Relaxed crystal structures

Mo2IrB2 (Pnnm), relaxed in PBEsol:
{"group": "Pnnm", "cell": {"a": 7.317, "b": 9.356, "c": 3.228}, "sites": [["Mo", "4g", 0.0721, 0.1382, 0], ["Mo", "4g", 0.3107, 0.869, 0], ["Ir", "4g", 0.1213, 0.6104, 0], ["B", "4g", 0.3758, 0.2622, 0], ["B", "4g", 0.3829, 0.4602, 0]]}
